Relaxed structures from a DFT study of interstitial H near the interface of Al2O3 on Al0.25Ga0.75N(0001)

They can include metastable forms and reference structures, such as a clean host or a free molecule. Learned potentials proposed many of the starting structures, and made any amorphous part.

A periodic cell (Al71Ga56H5N75O79, net moment 1 μB), relaxed in r2SCAN:
286
Lattice="11.4785 0 0 -0.4415 11.47 0 -0.3357 -0.4538 23.5157" pbc="T T T"
N 5.576 3.175 0.025
N 0.803 10.084 0.044
N 8.718 2.397 0.135
N 2.53 4.004 0.102
N 10.946 4.801 0.092
N 7.841 5.494 0.055
N 0.357 1.682 0.181
N 4.711 6.29 0.191
N 6.92 8.592 0.176
N 3.95 9.326 0.244
N 6.538 0.161 0.305
N 1.736 7.08 0.264
N 10.039 7.844 0.317
N 9.112 10.919 0.318
Al 5.179 1.456 0.711
Ga 2.197 2.179 0.675
Ga 10.467 3.016 0.714
Ga 7.346 3.72 0.673
Ga 2.565 10.619 0.743
Ga 4.323 4.465 0.751
Ga 1.216 5.255 0.784
Ga 9.567 6.001 0.797
Ga 6.537 6.762 0.77
Al 3.486 7.571 0.833
Ga 0.354 8.348 0.839
Al 5.665 9.834 0.85
Ga 10.957 11.327 0.775
Al 8.283 0.719 0.869
Ga 8.664 9.089 0.889
N 5.174 1.389 2.66
N 2.182 2.174 2.665
N 10.515 2.975 2.678
N 7.394 3.727 2.677
N 4.315 4.49 2.714
N 1.234 5.303 2.742
N 6.519 6.798 2.727
N 3.394 7.558 2.721
N 5.659 9.891 2.738
N 2.55 10.665 2.709
N 10.953 11.37 2.729
N 8.241 0.684 2.752
N 9.606 6.013 2.755
N 0.39 8.304 2.784
N 8.722 9.09 2.809
Ga 0.404 1.712 3.198
Al 6.503 0.18 3.33
Al 3.451 0.922 3.312
Ga 8.728 2.481 3.338
Ga 5.634 3.192 3.308
Ga 2.549 3.986 3.318
Ga 4.749 6.283 3.342
Ga 3.869 9.36 3.338
Ga 10.945 4.752 3.367
Ga 7.825 5.503 3.351
Al 1.681 7.043 3.363
Ga 10.065 7.805 3.374
Ga 6.947 8.577 3.398
Ga 0.81 10.109 3.381
Ga 9.161 10.885 3.376
H 10.695 1.37 4.898
N 6.519 0.173 5.234
N 3.386 0.882 5.238
N 0.143 1.679 5.249
N 8.782 2.481 5.313
N 5.63 3.207 5.27
N 2.517 3.96 5.279
N 10.919 4.728 5.335
N 7.8 5.542 5.308
N 4.787 6.308 5.303
N 1.666 7.024 5.263
N 10.029 7.843 5.329
N 3.839 9.381 5.292
N 0.837 10.1 5.336
N 9.176 10.834 5.346
N 6.982 8.556 5.351
Ga 8.274 0.677 5.938
Ga 5.181 1.422 5.9
Ga 7.395 3.735 5.917
Ga 4.313 4.506 5.885
Ga 9.587 6.041 5.923
Al 6.52 6.802 5.908
Ga 3.426 7.575 5.915
Ga 0.347 8.296 5.939
Al 8.72 9.077 5.93
Ga 5.629 9.861 5.915
Al 2.555 10.613 5.927
Ga 2.175 2.2 5.963
Al 10.447 3.053 6.006
Ga 1.215 5.257 5.954
Ga -0.521 11.252 6.037
N 5.146 1.44 7.85
N 4.255 4.487 7.826
N 6.525 6.802 7.795
N 8.746 9.096 7.827
N 2.562 10.598 7.826
N 8.278 0.704 7.892
N 2.034 2.218 7.905
N 10.486 2.911 7.88
N 7.429 3.695 7.872
N 1.244 5.222 7.928
N 9.609 6.011 7.866
N 3.427 7.62 7.868
N 0.342 8.309 7.889
N 5.579 9.872 7.863
N -0.062 -0.065 7.95
Ga 5.617 3.231 8.444
Ga 4.75 6.294 8.416
Ga 6.955 8.611 8.445
Ga 6.491 0.187 8.509
Ga 3.389 0.907 8.521
Al 8.731 2.445 8.481
Al 2.561 3.97 8.485
Ga 10.902 4.733 8.531
Ga 7.831 5.521 8.474
Ga 1.677 7.048 8.516
Ga 10.05 7.791 8.516
Al 3.854 9.37 8.476
Ga 9.174 10.875 8.523
Al 0.314 1.685 8.558
Ga 0.815 10.076 8.565
N 4.762 6.273 10.335
N 8.77 2.46 10.36
N 5.598 3.265 10.38
N 2.648 3.971 10.391
N 7.807 5.532 10.423
N 6.932 8.692 10.379
N 3.851 9.41 10.373
N 6.453 0.201 10.47
N 3.359 0.884 10.487
N 0.295 1.679 10.498
N 10.87 4.693 10.494
N 1.689 7.024 10.49
N 10.056 7.756 10.463
N 0.848 10.038 10.52
N 9.206 10.879 10.463
Ga 7.399 3.713 10.926
Ga 1.233 5.195 10.9
Ga 5.117 1.51 11.039
Al 4.378 4.558 10.99
Ga 6.497 6.859 10.964
Ga 3.49 7.592 10.981
Ga 8.74 9.1 11.013
Al 5.591 9.902 10.995
Ga 8.269 0.679 11.079
Ga 2.077 2.224 11.076
Al 10.451 2.927 11.057
Al 2.551 10.593 11.126
Ga -0.066 -0.189 11.199
Ga 9.533 6.006 11.187
Ga 0.334 8.248 11.16
H 8.29 0.683 12.612
O 4.742 4.762 12.748
O 1.17 4.986 12.729
O 6.596 7.335 12.731
O 5.34 9.897 12.735
O 7.335 3.363 12.759
O 3.872 7.472 12.784
O 9.064 8.954 12.834
O 4.729 2.025 12.857
O 10.404 2.97 12.881
O 2.593 10.783 12.919
O 1.865 2.419 12.995
O 8.997 6.1 13.019
O -0.249 10.722 13.001
O 0.23 7.871 13.061
Al 5.689 3.388 13.63
Al 8.154 7.638 13.564
Al 0.511 3.562 13.677
Al 5.321 8.281 13.701
Al 8.759 2.846 13.756
Al 3.986 6.023 13.807
Al 0.837 6.369 13.791
Al 4.173 10.726 13.835
Al 3.314 2.171 13.994
Al 10.572 9.186 13.958
Al 1.141 11.158 14.194
O 8.687 1.277 14.629
O -0.364 5.342 14.6
O 2.404 6.168 14.661
O 5.543 0.396 14.819
O 4.139 3.551 14.843
Al 9.333 5.697 14.803
O 6.964 8.553 14.761
O 5.102 6.763 14.923
O 4.243 9.297 14.869
O 3.091 0.698 15.008
O 9.604 7.595 14.993
O 0.436 0.803 15.062
O 6.681 2.91 15.091
O 9.027 3.944 15.063
O 0.753 9.652 15.127
O 9.474 10.188 15.128
Al 10.165 0.442 15.263
Al 7.041 1.084 15.44
O 0.867 3.352 15.408
O 7.525 5.846 15.528
Al 7.999 9.541 15.851
Al 6.509 7.226 16.015
Al 7.496 4.134 16.186
Al -0.114 4.738 16.334
Al 4.506 0.756 16.356
Al 2.353 6.353 16.428
O 7.262 11.009 16.415
Al 0.554 1.926 16.555
Al 4.348 3.869 16.586
Al 4.03 9.028 16.56
O 2.514 8.101 16.74
O 10.309 1.277 16.787
O 9.747 5.689 16.822
Al 0.992 9.118 16.776
O 0.736 6.143 16.883
Al 9.65 7.473 16.909
O 6.145 1.341 17.042
O 7.988 8.165 16.986
O 3.812 2.274 17.129
O 5.928 4.426 17.229
O 5.311 7.945 17.222
O 3.266 5.118 17.294
O 10.81 8.778 17.3
O 3.951 10.661 17.296
O -0.21 3.409 17.552
O 8.484 3.701 17.671
Al 7.157 0.293 17.937
O 1.51 1.326 17.996
Al 9.606 2.384 17.953
O 1.572 9.812 18.362
Al 9.076 5.248 18.557
O 8.481 1.11 18.655
Al 3.268 2.236 18.811
O 9.726 7.12 18.865
Al 5.068 7.579 18.942
Al 10.273 9.205 18.974
Al 1.518 -0.083 19.099
Al 5.888 4.546 19.051
O 5.898 10.703 19.087
O 2.103 3.592 19.209
Al 2.923 5.223 19.238
O 8.677 10.021 19.198
Al 4.083 10.569 19.21
O -0.635 10.92 19.178
Al 0.276 3.358 19.332
O 4.647 5.918 19.305
O 3.744 8.729 19.256
O 1.685 6.563 19.353
O 3.401 0.527 19.468
O 10.554 2.059 19.481
O 4.786 3.189 19.522
O 10.639 4.84 19.5
Al 1.948 8.366 19.517
Al 9.843 0.388 19.557
O 7.524 5.129 19.569
Al -0.18 6.576 19.687
Al 7.105 9.599 19.713
O 6.5 8.004 19.798
O 0.122 8.431 19.948
O 1.582 -0.346 21.012
O 6.703 1.981 21.204
O 0.539 3.519 21.211
O 3.036 5.042 21.164
O 3.986 10.526 21.181
O 9.287 0.522 21.283
O 2.05 8.585 21.337
O 3.397 2.203 21.417
Al 5.22 2.846 21.406
O 5.788 4.671 21.41
Al 3.185 0.373 21.531
O 8.923 3.761 21.458
Al 7.584 5.044 21.505
O 10.82 6.292 21.451
O 7.225 9.673 21.486
O 8.016 6.839 21.597
O 4.82 7.555 21.585
O 10.012 9.194 21.606
Al 0.472 9.511 21.612
Al 2.233 3.557 21.735
Al 10.583 4.466 21.687
Al 6.621 7.988 21.745
Al 8.323 2.031 21.751
Al 4.464 5.81 21.838
Al 3.671 8.919 21.894
Al 9.625 7.457 22.005
Al 8.737 10.39 22.015
H 0.013 1.204 22.673
H 6.232 -0.312 22.795
H 1.365 6.651 22.758
N 3.164 0.425 23.512

A periodic cell (Al71Ga56H5N75O79, net moment 1 μB), relaxed in r2SCAN:
286
Lattice="11.4785 0 0 -0.4415 11.47 0 -0.3357 -0.4538 23.5157" pbc="T T T"
N 3.493 0.884 0.003
N 5.577 3.181 0.018
N 0.796 10.087 0.046
N 8.719 2.397 0.137
N 2.526 4.004 0.103
N 10.944 4.796 0.1
N 7.841 5.495 0.053
N 0.35 1.682 0.177
N 4.709 6.289 0.189
N 6.919 8.591 0.174
N 3.949 9.323 0.239
N 6.539 0.159 0.297
N 1.733 7.08 0.264
N 10.037 7.843 0.316
N 9.113 10.92 0.32
Al 5.185 1.459 0.685
Ga 2.173 2.184 0.687
Ga 10.47 3.008 0.732
Ga 7.349 3.721 0.67
Ga 4.318 4.464 0.748
Ga 2.561 10.612 0.729
Ga 1.214 5.255 0.789
Ga 9.567 6 0.798
Ga 6.537 6.761 0.768
Al 3.484 7.569 0.831
Ga 0.35 8.349 0.837
Al 5.664 9.832 0.845
Ga 10.955 11.338 0.793
Al 8.284 0.718 0.866
Ga 8.664 9.09 0.89
N 5.19 1.397 2.641
N 8.237 0.68 2.748
N 2.151 2.171 2.672
N 10.51 2.97 2.691
N 7.395 3.727 2.673
N 4.309 4.489 2.712
N 1.232 5.303 2.746
N 6.517 6.798 2.725
N 3.392 7.556 2.721
N 5.655 9.89 2.735
N 2.551 10.663 2.698
N 10.948 11.372 2.742
N 9.605 6.013 2.754
N 0.388 8.303 2.782
N 8.72 9.09 2.808
Al 3.47 0.938 3.198
Al 6.505 0.176 3.316
Ga 0.356 1.705 3.334
Ga 8.729 2.475 3.34
Ga 5.638 3.203 3.293
Ga 2.541 3.979 3.324
Ga 7.827 5.503 3.347
Ga 4.748 6.281 3.341
Ga 3.867 9.356 3.333
Ga 10.942 4.747 3.371
Al 1.677 7.042 3.364
Ga 10.062 7.803 3.373
Ga 6.949 8.575 3.396
Ga 0.801 10.103 3.378
Ga 9.161 10.888 3.381
H 2.282 0.585 4.845
N 6.501 0.167 5.225
N 3.231 0.84 5.183
N 0.31 1.725 5.312
N 8.771 2.47 5.304
N 5.626 3.209 5.259
N 2.539 3.999 5.285
N 10.918 4.701 5.335
N 7.802 5.541 5.305
N 4.795 6.307 5.302
N 1.658 7.039 5.265
N 10.026 7.834 5.327
N 3.846 9.363 5.292
N 0.825 10.12 5.341
N 9.167 10.833 5.339
N 6.986 8.557 5.35
Ga 8.291 0.674 5.924
Ga 5.277 1.457 5.932
Al 10.485 2.958 5.946
Ga 7.416 3.738 5.914
Ga 4.313 4.513 5.894
Ga 9.597 6.022 5.919
Al 6.526 6.802 5.908
Ga 3.426 7.556 5.917
Ga 0.331 8.315 5.937
Al 8.729 9.079 5.93
Ga 5.632 9.848 5.92
Ga 11.376 -0.087 5.972
Ga 2.031 2.305 6.016
Ga 1.204 5.272 5.951
Al 2.553 10.519 5.981
N 5.138 1.436 7.843
N 4.261 4.492 7.834
N 6.528 6.803 7.796
N 8.748 9.094 7.826
N 2.565 10.591 7.847
N -0.063 -0.053 7.927
N 8.272 0.701 7.882
N 10.487 2.898 7.857
N 7.427 3.692 7.868
N 1.246 5.223 7.928
N 9.611 6.006 7.863
N 3.427 7.619 7.871
N 0.34 8.311 7.887
N 5.578 9.868 7.866
N 2.046 2.236 7.953
Ga 4.756 6.297 8.422
Ga 6.961 8.61 8.447
Ga 6.497 0.178 8.514
Ga 3.379 0.913 8.526
Al 8.739 2.442 8.468
Ga 5.619 3.24 8.45
Al 2.569 3.983 8.505
Ga 10.9 4.715 8.512
Ga 7.834 5.519 8.472
Ga 1.672 7.05 8.517
Ga 10.05 7.786 8.513
Al 3.859 9.363 8.493
Ga 9.185 10.877 8.508
Al 0.31 1.686 8.563
Ga 0.791 10.084 8.555
N 4.764 6.275 10.34
N 8.771 2.46 10.352
N 5.598 3.264 10.382
N 2.652 3.979 10.406
N 7.807 5.53 10.421
N 6.934 8.693 10.38
N 3.853 9.408 10.382
N 6.453 0.2 10.47
N 3.361 0.885 10.488
N 0.295 1.679 10.504
N 10.87 4.69 10.484
N 1.688 7.026 10.49
N 10.056 7.754 10.46
N 0.845 10.041 10.514
N 9.209 10.879 10.453
Ga 7.402 3.71 10.924
Ga 1.227 5.198 10.9
Ga 5.117 1.509 11.043
Al 4.381 4.561 10.997
Ga 6.5 6.859 10.966
Ga 3.489 7.59 10.987
Ga 8.743 9.101 11.008
Al 5.593 9.901 11.001
Ga 8.275 0.678 11.072
Ga 2.077 2.227 11.078
Al 10.451 2.927 11.055
Al 2.548 10.593 11.124
Ga -0.067 -0.187 11.198
Ga 9.536 6.003 11.182
Ga 0.333 8.251 11.157
H 8.298 0.683 12.606
O 1.163 4.988 12.729
O 6.596 7.336 12.732
O 5.34 9.899 12.739
O 7.335 3.36 12.757
O 4.748 4.764 12.753
O 3.871 7.471 12.789
O 9.064 8.957 12.831
O 4.729 2.026 12.858
O 10.403 2.972 12.88
O 2.59 10.783 12.918
O 1.865 2.422 12.997
O 8.998 6.101 13.015
O -0.25 10.723 13
O 0.23 7.874 13.06
Al 5.691 3.388 13.632
Al 8.155 7.64 13.563
Al 0.51 3.563 13.677
Al 5.32 8.282 13.704
Al 8.76 2.846 13.755
Al 3.987 6.023 13.812
Al 0.835 6.371 13.791
Al 4.17 10.727 13.837
Al 3.313 2.172 13.996
Al 10.571 9.187 13.956
Al 1.14 11.158 14.193
O 8.686 1.276 14.628
O -0.366 5.345 14.602
O 2.403 6.167 14.662
O 5.543 0.397 14.82
O 4.139 3.551 14.844
Al 9.332 5.697 14.801
O 6.963 8.555 14.762
O 5.101 6.765 14.927
O 4.241 9.298 14.871
O 3.093 0.696 15.006
O 9.602 7.596 14.992
O 0.436 0.803 15.062
O 6.682 2.91 15.092
O 9.027 3.945 15.062
O 0.752 9.652 15.127
O 9.474 10.189 15.127
Al 10.165 0.442 15.262
Al 7.042 1.084 15.441
O 0.865 3.353 15.408
O 7.524 5.846 15.527
Al 7.999 9.541 15.851
Al 6.51 7.228 16.017
Al 7.496 4.135 16.186
Al -0.116 4.739 16.335
Al 4.507 0.756 16.357
Al 2.351 6.353 16.429
O 7.262 11.01 16.416
Al 0.553 1.927 16.555
Al 4.348 3.869 16.587
Al 4.028 9.028 16.561
O 2.513 8.101 16.741
O 10.308 1.277 16.786
O 9.745 5.69 16.822
Al 0.991 9.118 16.776
O 0.735 6.142 16.885
Al 9.649 7.473 16.908
O 6.145 1.342 17.042
O 7.987 8.166 16.986
O 3.812 2.273 17.129
O 5.928 4.426 17.229
O 5.311 7.947 17.224
O 3.265 5.118 17.295
O 10.808 8.779 17.299
O 3.95 10.662 17.298
O -0.212 3.408 17.551
O 8.484 3.701 17.67
Al 7.156 0.294 17.938
O 1.51 1.325 17.993
Al 9.606 2.384 17.953
O 1.571 9.812 18.362
Al 9.075 5.249 18.555
O 8.48 1.111 18.655
Al 3.263 2.236 18.808
O 9.725 7.122 18.865
Al 5.066 7.581 18.944
Al 10.27 9.203 18.974
Al 1.516 -0.083 19.098
Al 5.887 4.548 19.051
O 5.896 10.706 19.089
O 2.1 3.592 19.208
Al 2.921 5.222 19.238
O 8.675 10.021 19.197
Al 4.081 10.571 19.211
O -0.636 10.919 19.178
Al 0.273 3.361 19.333
O 4.645 5.919 19.305
O 3.742 8.731 19.261
O 1.685 6.564 19.354
O 3.398 0.528 19.468
O 10.554 2.058 19.481
O 4.784 3.19 19.521
O 10.638 4.842 19.495
Al 1.945 8.367 19.518
Al 9.843 0.388 19.557
O 7.524 5.129 19.567
Al -0.181 6.574 19.687
Al 7.104 9.601 19.715
O 6.499 8.006 19.798
O 0.12 8.431 19.947
O 1.578 -0.345 21.013
O 6.704 1.983 21.204
O 0.537 3.521 21.212
O 3.036 5.04 21.165
O 3.982 10.529 21.184
O 9.287 0.522 21.283
O 2.046 8.587 21.339
O 3.396 2.203 21.418
Al 5.22 2.848 21.402
O 5.788 4.673 21.406
Al 3.179 0.376 21.532
O 8.924 3.762 21.458
Al 7.584 5.045 21.502
O 10.818 6.288 21.452
O 7.226 9.674 21.487
O 8.015 6.84 21.595
O 4.82 7.555 21.584
O 10.011 9.193 21.605
Al 0.467 9.513 21.613
Al 2.23 3.556 21.737
Al 10.583 4.464 21.697
Al 6.621 7.988 21.745
Al 8.325 2.032 21.753
Al 4.463 5.809 21.836
Al 3.67 8.918 21.89
Al 9.624 7.456 22.004
Al 8.74 10.391 22.017
H 0 1.202 22.671
H 6.24 -0.323 22.787
H 1.362 6.648 22.758

A periodic cell (Al71Ga56H5N75O79, charge +1), relaxed in r2SCAN:
286
Lattice="11.4785 0 0 -0.4415 11.47 0 -0.3357 -0.4538 23.5157" pbc="T T T"
N 3.501 0.883 0.008
N 5.58 3.178 0.045
N 8.722 2.4 0.147
N 2.534 4.007 0.11
N 10.948 4.802 0.1
N 7.843 5.497 0.068
N 0.806 10.088 0.058
N 0.361 1.685 0.196
N 4.713 6.292 0.201
N 6.923 8.594 0.185
N 6.542 0.164 0.316
N 1.737 7.083 0.273
N 10.041 7.846 0.327
N 3.951 9.329 0.251
N 9.115 10.922 0.328
Al 5.182 1.458 0.718
Ga 2.202 2.184 0.677
Ga 10.469 3.02 0.719
Ga 7.348 3.723 0.677
Ga 2.57 10.621 0.746
Ga 4.327 4.468 0.756
Ga 1.218 5.256 0.785
Ga 9.57 6.003 0.8
Ga 6.54 6.765 0.774
Al 3.489 7.575 0.837
Ga 0.356 8.351 0.843
Ga 10.958 11.329 0.78
Al 8.287 0.721 0.874
Ga 8.666 9.091 0.892
Al 5.668 9.837 0.853
N 5.176 1.39 2.671
N 2.185 2.179 2.672
N 10.519 2.978 2.689
N 7.398 3.728 2.687
N 4.317 4.493 2.724
N 1.237 5.305 2.749
N 6.522 6.801 2.735
N 3.397 7.56 2.728
N 5.662 9.894 2.744
N 2.552 10.667 2.717
N 10.956 11.377 2.74
N 8.246 0.686 2.761
N 9.61 6.015 2.761
N 0.393 8.307 2.791
N 8.725 9.093 2.815
Ga 0.409 1.719 3.193
Al 6.506 0.182 3.334
Al 3.454 0.924 3.315
Ga 8.73 2.483 3.34
Ga 5.637 3.194 3.309
Ga 2.551 3.99 3.32
Ga 4.752 6.287 3.343
Ga 3.872 9.361 3.338
Ga 10.948 4.756 3.369
Ga 7.829 5.506 3.352
Al 1.683 7.045 3.364
Ga 10.068 7.807 3.374
Ga 6.949 8.579 3.399
Ga 0.812 10.111 3.383
Ga 9.164 10.886 3.376
H 10.746 1.356 4.92
N 6.52 0.177 5.239
N 3.383 0.887 5.243
N 0.179 1.696 5.266
N 8.789 2.481 5.315
N 5.633 3.208 5.273
N 2.514 3.957 5.283
N 10.921 4.732 5.338
N 7.804 5.543 5.31
N 4.787 6.307 5.305
N 1.669 7.025 5.267
N 10.032 7.846 5.33
N 3.842 9.384 5.294
N 0.839 10.1 5.339
N 9.184 10.846 5.347
N 6.985 8.559 5.353
Ga 8.275 0.681 5.94
Ga 5.181 1.426 5.901
Ga 7.399 3.737 5.917
Ga 4.314 4.505 5.885
Ga 9.589 6.045 5.924
Al 6.522 6.803 5.908
Ga 3.43 7.578 5.915
Ga 0.35 8.296 5.94
Al 8.723 9.081 5.93
Ga 5.632 9.863 5.916
Al 2.558 10.613 5.929
Ga 2.173 2.198 5.962
Al 10.451 3.057 6.009
Ga 1.216 5.261 5.955
Ga -0.516 11.243 6.047
N 5.148 1.442 7.848
N 4.257 4.488 7.823
N 6.528 6.804 7.794
N 8.75 9.099 7.825
N 2.562 10.601 7.826
N 8.281 0.705 7.891
N 2.034 2.218 7.897
N 10.49 2.914 7.88
N 7.432 3.696 7.868
N 1.245 5.223 7.925
N 9.611 6.014 7.865
N 3.429 7.62 7.865
N 0.345 8.31 7.887
N 5.582 9.873 7.861
N -0.06 -0.065 7.952
Ga 5.62 3.233 8.442
Ga 4.753 6.295 8.416
Ga 6.957 8.613 8.446
Ga 6.493 0.188 8.51
Ga 3.391 0.909 8.52
Al 8.734 2.447 8.482
Al 2.563 3.971 8.483
Ga 10.902 4.737 8.532
Ga 7.832 5.523 8.475
Ga 1.68 7.05 8.516
Ga 10.052 7.794 8.517
Al 3.857 9.372 8.477
Ga 9.174 10.876 8.527
Al 0.315 1.686 8.56
Ga 0.818 10.075 8.568
N 4.763 6.274 10.332
N 8.772 2.463 10.358
N 5.599 3.268 10.374
N 2.648 3.971 10.384
N 7.809 5.534 10.419
N 6.935 8.694 10.376
N 3.852 9.412 10.369
N 6.453 0.204 10.466
N 3.359 0.889 10.48
N 0.298 1.68 10.496
N 10.874 4.697 10.49
N 1.692 7.026 10.483
N 10.059 7.758 10.459
N 0.849 10.039 10.517
N 9.207 10.881 10.461
Ga 7.4 3.715 10.927
Ga 1.236 5.198 10.901
Ga 5.118 1.514 11.038
Al 4.38 4.559 10.989
Ga 6.498 6.86 10.966
Ga 3.494 7.595 10.982
Ga 8.741 9.102 11.016
Al 5.593 9.904 10.996
Ga 8.269 0.682 11.082
Ga 2.078 2.227 11.082
Al 10.453 2.929 11.06
Al 2.553 10.595 11.124
Ga -0.065 -0.189 11.202
Ga 9.535 6.009 11.187
Ga 0.336 8.249 11.16
H 8.293 0.678 12.614
O 4.745 4.763 12.744
O 1.177 4.992 12.725
O 6.602 7.339 12.728
O 5.339 9.902 12.733
O 4.728 2.026 12.849
O 7.336 3.362 12.754
O 3.876 7.473 12.78
O 9.07 8.953 12.831
O 10.406 2.975 12.878
O 2.594 10.784 12.912
O 1.866 2.425 12.992
O 9.006 6.1 13.012
O -0.245 10.725 12.996
O 0.237 7.871 13.052
Al 5.691 3.387 13.631
Al 8.159 7.638 13.568
Al 0.509 3.574 13.683
Al 5.326 8.286 13.704
Al 8.759 2.847 13.759
Al 3.993 6.026 13.807
Al 0.845 6.373 13.793
Al 4.172 10.732 13.838
Al 3.314 2.171 13.994
Al 10.576 9.185 13.964
Al 1.143 11.156 14.196
O 8.693 1.275 14.626
O -0.355 5.335 14.593
O 2.412 6.17 14.66
O 5.549 0.401 14.818
O 4.145 3.549 14.839
Al 9.342 5.696 14.803
O 6.97 8.557 14.759
O 5.108 6.768 14.92
O 4.246 9.301 14.869
O 3.099 0.692 14.999
O 9.615 7.595 14.988
O 0.442 0.8 15.068
O 6.691 2.912 15.086
O 9.034 3.946 15.062
O 0.752 9.645 15.122
O 9.477 10.19 15.126
Al 10.17 0.443 15.268
Al 7.049 1.084 15.442
O 0.874 3.352 15.41
O 7.532 5.85 15.52
Al 8.003 9.544 15.853
Al 6.515 7.229 16.015
Al 7.502 4.138 16.184
Al -0.107 4.741 16.337
Al 4.515 0.758 16.357
Al 2.36 6.357 16.428
O 7.269 11.013 16.419
Al 0.558 1.929 16.56
Al 4.35 3.872 16.584
Al 4.036 9.032 16.56
O 2.521 8.105 16.741
O 10.313 1.283 16.789
O 9.754 5.689 16.819
Al 0.996 9.117 16.776
O 0.739 6.153 16.872
Al 9.658 7.473 16.909
O 6.151 1.346 17.042
O 7.995 8.165 16.984
O 3.815 2.275 17.125
O 5.931 4.431 17.223
O 5.317 7.947 17.223
O 3.268 5.119 17.297
O 10.813 8.781 17.302
O 3.955 10.665 17.299
O -0.203 3.414 17.558
O 8.487 3.706 17.673
Al 7.16 0.297 17.941
O 1.519 1.332 18.003
Al 9.609 2.388 17.958
O 1.574 9.813 18.365
Al 9.079 5.251 18.56
O 8.484 1.113 18.662
Al 3.262 2.235 18.803
O 9.73 7.115 18.865
Al 5.072 7.582 18.944
Al 5.891 4.548 19.043
Al 10.279 9.213 18.973
Al 1.522 -0.081 19.104
O 5.901 10.708 19.092
O 2.108 3.594 19.222
Al 2.926 5.226 19.241
O 8.683 10.022 19.214
Al 4.087 10.571 19.213
O -0.631 10.926 19.182
Al 0.28 3.359 19.338
O 4.651 5.92 19.309
O 3.747 8.731 19.267
O 1.685 6.565 19.355
O 3.403 0.53 19.476
O 10.556 2.063 19.487
O 4.79 3.191 19.523
O 10.64 4.839 19.515
Al 1.949 8.368 19.522
Al 9.847 0.392 19.564
O 7.524 5.128 19.574
Al -0.179 6.578 19.693
Al 7.107 9.603 19.72
O 6.5 8.008 19.806
O 0.12 8.436 19.954
O 1.584 -0.343 21.022
O 6.702 1.979 21.221
O 0.542 3.517 21.222
O 3.037 5.048 21.173
O 3.989 10.529 21.192
O 9.293 0.526 21.294
O 2.049 8.585 21.346
O 3.406 2.206 21.432
Al 5.221 2.85 21.398
O 5.789 4.671 21.426
Al 3.189 0.376 21.533
O 8.923 3.763 21.469
Al 7.584 5.045 21.504
O 10.823 6.295 21.461
O 7.227 9.676 21.496
O 8.018 6.84 21.607
O 4.824 7.557 21.599
O 10.018 9.197 21.624
Al 0.473 9.514 21.616
Al 2.237 3.559 21.736
Al 10.585 4.468 21.684
Al 6.623 7.99 21.748
Al 8.325 2.033 21.758
Al 4.467 5.812 21.844
Al 3.672 8.921 21.896
Al 9.627 7.459 22.011
Al 8.741 10.392 22.02
H 0.015 1.208 22.689
H 6.235 -0.308 22.805
H 1.366 6.654 22.768
